Relaxed crystal structures

LiNbN2 (Pmma), relaxed in r2SCAN:
{"group": "Pmma", "cell": {"a": 4.233, "b": 3.413, "c": 6.416}, "sites": [["Li", "2e", 0.25, 0, 0.1504], ["Nb", "2f", 0.25, 0.5, 0.6704], ["N", "2e", 0.25, 0, 0.822], ["N", "2f", 0.25, 0.5, 0.3606]]}

BeNb2N4 (I-4), relaxed in r2SCAN:
{"group": "I-4", "cell": {"a": 4.42, "c": 9.295}, "sites": [["Be", "2a", 0, 0, 0], ["Nb", "2b", 0, 0, 0.5], ["Nb", "2c", 0, 0.5, 0.25], ["N", "8g", 0.2194, 0.2541, 0.1114]]}

Nb2VN5 (C2/m), relaxed in r2SCAN:
{"group": "I2/m", "cell": {"a": 7.373, "b": 3.921, "c": 6.456, "beta": 93.44}, "sites": [["V", "2a", 0, 0, 0], ["Nb", "4i", 0.1894, 0, 0.4465], ["N", "2b", 0, 0.5, 0], ["N", "4i", 0.7505, 0, 0.9003], ["N", "4i", 0.9365, 0, 0.3041]]}

LiNb2N4 (Pmm2), relaxed in r2SCAN:
{"group": "Pmm2", "cell": {"a": 4.152, "b": 3.455, "c": 6.505}, "sites": [["Li", "1a", 0, 0, 0.15], ["Nb", "1b", 0, 0.5, 0.6844], ["N", "1a", 0, 0, 0.8323], ["N", "1b", 0, 0.5, 0.3784], ["Nb", "1d", 0.5, 0.5, 0.3425], ["N", "1c", 0.5, 0, 0.2032], ["N", "1d", 0.5, 0.5, 0.6532]]}

LiNbN2 (Fdd2), relaxed in r2SCAN:
{"group": "Fdd2", "cell": {"a": 5.934, "b": 9.205, "c": 5.953}, "sites": [["Nb", "8a", 0, 0, 0.025], ["Li", "8a", 0, 0, 0.507], ["N", "16b", -0.003, 0.2273, -0.0019]]}
